Relaxed surfaces of Sc3AlO6 (R-3)

Miller indices refer to the conventional cell with roughly a = 8.8 Å, c = 10.2 Å. A slab's termination, or an adsorbate's site, needn't be the most stable one. Unless it was free, the lattice is the bulk crystal's, which may come from another functional.

A (21-31) slab (8 Al, 48 O and 24 Sc atoms), relaxed in r2SCAN with the first 32 atoms held:
80
Lattice="6.0376 0 0 -0.6108 13.3031 0 0 0 25.7042" pbc="T T F"
Sc 3.067 4.801 10.923
Sc 1.011 7.248 10.925
Al 2.815 1.13 11.08
Sc 4.009 8.314 11.236
Sc 1.952 10.761 11.238
Sc 4.908 12.897 11.393
O -0.127 11.009 11.47
O 2.744 12.629 11.506
O 0.997 0.934 11.699
O 1.396 5.463 11.976
O 2.015 8.701 11.959
O 5.298 6.933 12.113
Al 5.63 5.092 12.448
O -0.075 3.251 12.783
O 3.208 1.483 12.937
O 3.827 4.721 12.921
O 4.226 9.25 13.197
O 1.868 10.858 13.39
O 4.739 12.478 13.426
Sc -0.296 10.59 13.503
Sc 1.214 1.87 13.661
Sc 2.66 12.726 13.659
Al 2.408 9.054 13.816
Sc 4.212 2.936 13.971
Sc 2.156 5.383 13.973
Sc 5.112 7.519 14.128
O 0.076 5.631 14.206
O 2.948 7.251 14.241
O 0.59 8.859 14.435
O 1.6 0.084 14.711
O 2.218 3.323 14.695
O 5.501 1.555 14.848
O 3.757 1.959 7.476
O 2.676 12.044 7.529
O 4.491 6.748 7.821
O 2.089 8.27 7.814
O 4.994 9.856 7.914
Sc -0.05 8.065 8.071
Sc 2.989 10.084 8.16
Sc 0.901 12.437 8.324
Sc 4.191 0.399 8.475
Sc 2.386 2.889 8.522
Al 2.768 6.64 8.474
O 0.391 3.229 8.654
O 3.181 4.76 8.708
Sc 5.361 4.956 8.675
O 0.891 6.294 8.89
O 5.114 12.341 9.247
O 2.291 0.66 9.283
O 1.193 10.731 9.258
Al 5.418 10.44 9.691
O -0.274 8.594 10.034
O 3.634 10.095 10.141
O 3.016 6.864 10.259
O 4.612 1.327 10.403
O 2.315 2.916 10.611
Sc 0.117 2.665 10.729
O 5.152 4.571 10.65
Al 5.224 13.019 15.236
O -0.463 11.189 15.512
O 2.84 9.465 15.603
O 3.433 12.669 15.616
O 4.373 3.845 16.009
O 4.843 7.185 16.12
O 2.106 5.441 16.165
Sc 2.819 7.333 16.309
Al 2.534 3.519 16.465
Sc -0.091 5.157 16.537
Sc 0.899 9.956 16.503
Sc 2.331 0.043 16.719
Sc 3.838 10.79 16.684
Sc 5.33 2.07 16.847
O 0.296 0.297 16.952
O 3.206 1.858 17.075
O 0.82 3.354 17.079
O 1.33 8.14 17.353
O 2 11.396 17.38
O 5.1 9.43 17.6
Al 5.681 7.731 17.652
O 5.624 6.1 18.216

A (11-23) slab (8 Al, 48 O and 24 Sc atoms), relaxed in r2SCAN with the first 32 atoms held:
80
Lattice="6.0376 0 0 0.2036 13.6798 0 0 0 25.3306" pbc="T T F"
O 3.208 5.131 10.684
O 5.501 3.221 10.796
O 5.35 12.857 11.047
Sc 1.214 4.415 11.086
O 3.151 1.1 11.158
O 4.031 10.631 11.261
Sc 3.271 12.63 11.3
Sc 5.316 1.219 11.424
Al 5.834 11.111 11.622
Sc 0.111 7.324 11.821
Sc 2.359 9.593 11.945
O 1.6 11.591 11.983
O 2.275 7.443 12.087
Sc 4.212 4.127 12.158
O 0.28 9.365 12.198
O 5.963 5.321 12.449
O 2.218 3.412 12.561
O 0.794 0.94 12.77
Al 2.612 1.563 12.952
O 4.429 2.186 13.135
O 3.208 13.394 13.344
O 5.501 11.485 13.456
O 5.147 7.441 13.707
Sc 1.214 12.679 13.746
O 3.151 9.363 13.818
O 3.827 5.215 13.921
Sc 3.067 7.213 13.96
Sc 5.316 9.482 14.084
Al 5.63 5.695 14.282
Sc 5.945 1.908 14.481
Sc 2.156 4.176 14.605
O 1.396 6.175 14.643
O 1.237 11.842 7.554
Al 2.91 12.16 8.102
O 4.288 13.214 8.074
O 5.859 8.519 8.212
O 3.336 10.469 8.165
O 5.339 4.624 8.388
O 3.365 6.488 8.535
Sc 1.313 9.854 8.458
O 3.996 2.504 8.635
Sc 3.301 4.466 8.695
Sc 5.431 6.64 8.792
Sc 6.079 12.82 8.912
Al 5.741 2.94 9.008
O 1.561 3.371 9.229
O 0.263 1.188 9.348
Sc 2.484 1.348 9.27
Sc 4.427 9.483 9.461
O 2.251 12.948 9.603
O 6.11 10.757 9.765
O 2.374 8.817 9.944
O 0.973 6.321 10.155
Al 2.774 7 10.241
O 4.611 7.566 10.52
O 2.044 1.988 14.73
Sc 4.233 12.369 14.792
O 6.06 3.935 14.904
O 5.928 13.624 15.067
O 2.231 11.743 15.231
O 0.819 9.245 15.425
Al 2.634 9.852 15.597
O 4.451 10.491 15.783
O 3.032 8.042 15.931
O 5.282 5.991 16.344
O 3.002 3.742 16.429
Sc 2.813 1.638 16.53
O 5.024 1.976 16.61
Sc 4.905 3.999 16.564
Sc 1.088 7.274 16.605
O 3.926 13.438 16.724
Al 5.574 0.172 16.872
Sc 6.064 10.178 17.088
Sc 2.181 12.31 17.221
O 1.256 0.7 17.299
Sc 4.019 7.256 17.402
O 2.117 10.332 17.371
O 6.202 12.21 17.516
O 5.676 8.349 17.777
O 2.294 6.543 17.925

A (11-20) slab (12 Al, 72 O and 36 Sc atoms), relaxed in r2SCAN with the first 46 atoms held:
120
Lattice="8.3932 0 0 0.5859 12.0609 0 0 0 27.9218" pbc="T T F"
Sc 5.137 3.433 11.652
Sc 5.43 9.463 11.652
O 5.547 5.495 11.791
O 5.84 11.525 11.791
O 1.066 2.577 11.945
O 1.359 8.607 11.945
Sc 2.726 1.491 12.448
Sc 3.019 7.522 12.448
Sc 1.764 4.539 12.503
Sc 2.057 10.57 12.503
O 3.424 3.454 13.006
O 3.717 9.484 13.006
O 7.335 0.536 13.16
O 7.628 6.566 13.16
Sc 7.746 2.598 13.299
Sc 8.039 8.628 13.299
O 1.645 0.253 13.728
O 5.933 3.478 13.655
O 1.938 6.284 13.728
O 6.226 9.509 13.655
Sc 5.822 5.651 13.849
Sc 6.115 11.681 13.849
O 4.238 1.2 13.997
O 4.53 7.231 13.997
O 0.402 4.22 14.078
O 0.695 10.25 14.078
Al 0 0 14.646
Al 4.343 3.015 14.646
Al 0.293 6.03 14.646
Al 4.636 9.046 14.646
O 8.285 1.811 15.213
O 8.577 7.841 15.213
O 4.449 4.83 15.295
O 4.742 10.86 15.295
Sc 2.864 0.38 15.442
Sc 3.157 6.41 15.442
O 2.753 2.552 15.637
O 7.041 5.777 15.563
O 3.046 8.582 15.637
O 7.334 11.808 15.563
Sc 0.94 3.433 15.992
Sc 1.233 9.463 15.992
O 1.351 5.495 16.131
O 1.644 11.525 16.131
O 5.262 2.577 16.285
O 5.555 8.607 16.285
O 7.213 11.992 7.017
O 5.047 2.708 7.705
O 5.482 8.779 7.687
Sc 6.733 1.48 8.121
Sc 6.29 10.711 8.158
Sc 5.847 4.384 8.351
Sc 7.054 7.852 8.415
O 7.467 3.492 8.729
O 3.03 0.514 8.841
O 3.362 6.574 8.826
O 7.781 9.594 8.863
Sc 3.445 2.494 9
Sc 3.808 8.616 8.991
O 1.757 3.554 9.267
O 6.114 6.286 9.305
O 2.076 9.577 9.302
O 5.766 0.333 9.452
Sc 1.708 5.617 9.538
O 8.742 7.211 9.547
Sc 1.958 11.654 9.53
O 8.415 1.172 9.562
O 4.525 4.233 9.812
O 4.857 10.271 9.776
Al 0.164 3.016 10.198
Al 4.454 6.058 10.292
Al 0.517 9.085 10.269
Al 4.736 12.051 10.315
O 4.052 1.818 10.88
O 4.387 7.844 10.857
O 0.272 4.838 10.956
O 0.566 10.873 10.998
Sc 7.068 0.393 11.097
Sc 7.372 6.376 11.118
O 2.83 5.797 11.237
O 3.106 11.819 11.245
O 6.954 2.543 11.293
O 7.239 8.514 11.267
Sc 6.911 1.526 16.732
Sc 5.911 4.588 16.822
Sc 7.242 7.492 16.796
Sc 6.231 10.561 16.79
O 7.566 3.447 17.251
O 7.885 9.513 17.296
O 3.515 6.596 17.498
O 3.079 0.49 17.696
Sc 3.51 2.621 17.736
Sc 3.844 8.589 17.683
O 5.953 0.252 18.029
O 1.679 3.412 18.038
O 2.012 9.526 18.02
O 6.177 6.294 18.068
Sc 1.84 11.667 18.133
O 0.079 1.242 18.34
O 4.679 4.181 18.395
Sc 1.692 5.623 18.413
O 0.383 7.32 18.372
O 4.898 10.343 18.412
Al 8.387 3.135 18.845
Al 8.743 9.138 18.877
Al 4.422 0.117 18.973
Al 4.464 6.122 19.174
O 4.216 1.833 19.546
O 8.449 4.812 19.498
O 4.59 7.955 19.533
O 8.911 10.887 19.555
Sc 7.082 0.388 19.747
Sc 7.318 6.394 19.737
O 2.916 5.64 19.855
O 7.078 2.482 20.024
Sc 5.341 3.474 20.134
O 7.424 8.594 20.064
Sc 5.695 9.476 20.114
O 5.929 11.515 20.437
O 5.685 5.431 20.472

A (21-31) slab (16 Al, 96 O and 48 Sc atoms), relaxed in r2SCAN:
160
Lattice="12.0752 0 0 -0.6108 13.3031 0 0 0 25.8415" pbc="T T F"
O 5.823 10.983 7.541
O -0.323 11.326 7.739
Al 11.225 12.928 7.689
O 3.325 12.809 7.825
O 9.55 12.878 7.86
O 8.92 9.428 7.998
O 2.832 9.519 7.953
O 4.703 4.234 8.341
O 2.285 5.743 8.342
O 8.311 5.692 8.309
O 0.637 0.902 8.407
O 10.736 4.239 8.358
O 5.15 7.292 8.448
Sc 4.126 11.093 8.434
O 11.195 7.27 8.459
Sc 0.185 5.585 8.609
Sc 6.185 5.567 8.596
Sc 7.003 10.012 8.648
Sc 9.168 7.519 8.697
Sc 3.14 7.621 8.667
Sc 1.059 10.091 8.739
Sc 2.687 0.288 8.931
Sc 9.921 10.869 8.872
Sc 8.588 0.288 9.009
Al 2.985 4.136 8.999
Al 8.99 4.113 9.006
O 6.661 0.761 9.141
Sc 11.589 2.571 9.13
O 3.395 2.24 9.221
O 9.416 2.219 9.191
Sc 5.556 2.47 9.156
O 1.105 3.773 9.447
O 7.138 3.769 9.463
O 1.378 8.237 9.746
O 7.42 8.155 9.749
O 8.027 11.499 9.658
O 5.266 9.733 9.838
O 11.291 9.688 9.847
O 1.801 11.567 9.761
Al 5.622 7.916 10.177
Al 11.664 7.889 10.189
O -0.049 6.044 10.595
O 5.971 6.04 10.58
O 3.815 7.533 10.672
O 9.86 7.497 10.694
O 3.232 4.341 10.799
O 9.292 4.331 10.804
O 10.296 12.07 10.821
O 4.178 12.154 10.875
Sc 6.31 0.129 11.12
O 2.382 0.435 11.074
O 8.577 0.378 11.071
O 11.433 1.995 11.08
O 5.342 2.074 11.131
Sc 0.309 0.061 11.294
Sc 9.31 2.248 11.385
Sc 3.244 2.258 11.376
Sc 7.274 4.708 11.45
Sc 1.234 4.717 11.486
Al 2.402 11.866 11.489
Al 8.457 11.854 11.486
Sc 2.131 8.209 11.718
Sc 8.163 8.201 11.703
Sc 4.234 5.823 11.758
Sc 10.287 5.808 11.84
Sc 5.054 10.373 11.756
O 8.993 10.071 11.944
Sc 11.14 10.298 11.852
O 0.058 8.425 11.977
O 6.098 8.458 11.951
O 2.922 10.081 11.957
O 6.615 11.713 12.071
O 0.554 11.687 12.191
O 1.598 2.907 12.482
O 7.631 2.901 12.488
O 2.231 6.154 12.498
O 8.253 6.157 12.505
O 5.537 4.403 12.648
O 11.565 4.384 12.671
Al 5.823 2.541 12.917
Al 11.883 2.55 12.925
O 0.093 0.689 13.194
O 6.14 0.708 13.171
O 2.788 12.241 13.344
O 8.842 12.238 13.336
O 4.032 2.185 13.36
O 10.074 2.191 13.353
O 4.465 6.708 13.651
O 10.48 6.682 13.77
O 2.097 8.314 13.884
O 8.102 8.324 13.898
O 10.997 9.937 13.891
O 4.961 9.97 13.864
Sc 5.955 8.097 13.99
Sc 6.808 12.587 14.001
Sc -0.035 8.022 14.086
Sc 2.888 10.186 14.123
Sc 8.932 10.194 14.138
Sc 0.786 12.572 14.084
Sc 4.396 0.375 14.355
Sc 10.431 0.384 14.392
Al 2.617 6.529 14.353
Al 8.638 6.542 14.356
Sc 2.386 2.834 14.465
Sc 8.395 2.844 14.457
Sc 5.321 5.031 14.547
O 0.289 3.018 14.71
Sc 11.395 4.963 14.722
O 6.272 3.097 14.762
O 3.249 4.657 14.768
O 9.129 4.714 14.77
O 2.398 0.751 15.043
O 8.414 0.761 15.037
O 0.842 6.241 14.967
O 6.798 6.325 15.021
O 7.235 10.898 15.147
O 1.204 10.862 15.17
O 5.069 12.351 15.246
O 11.123 12.355 15.262
Al 5.431 10.506 15.652
Al 11.472 10.479 15.665
O -0.246 8.662 16.004
O 5.804 8.707 15.994
O 3.219 6.828 16.081
O 3.641 10.158 16.096
O 9.674 10.241 16.093
O 9.068 6.896 16.184
O 4.525 1.319 16.394
O 10.567 1.323 16.378
O 2.236 2.852 16.621
Sc 6.117 2.521 16.712
Sc 0.074 2.622 16.686
O 8.289 2.873 16.65
O 11.045 4.331 16.701
Al 2.645 0.956 16.843
Al 8.716 0.979 16.836
Sc 9.117 4.804 16.833
Sc 2.943 4.804 16.91
Sc 7.174 7.526 16.969
Sc 3.96 8.304 17.102
Sc 7.927 10.876 17.145
Sc 10.091 8.383 17.194
Sc 1.88 10.774 17.175
Sc 4.835 12.81 17.233
Sc 10.909 12.828 17.246
O 4.993 4.19 17.434
Sc 0.894 7.302 17.407
O -0.131 11.103 17.393
O 5.899 11.125 17.382
O 0.927 0.858 17.501
O 6.97 0.852 17.484
O 2.735 12.652 17.499
O 8.783 12.703 17.533
O 8.174 8.967 17.844
O 2.187 8.876 17.888
O 7.545 5.517 17.982
O 1.694 5.586 18.017
O 5.343 7.069 18.103
Al 5.87 5.467 18.152
O 11.272 7.412 18.301
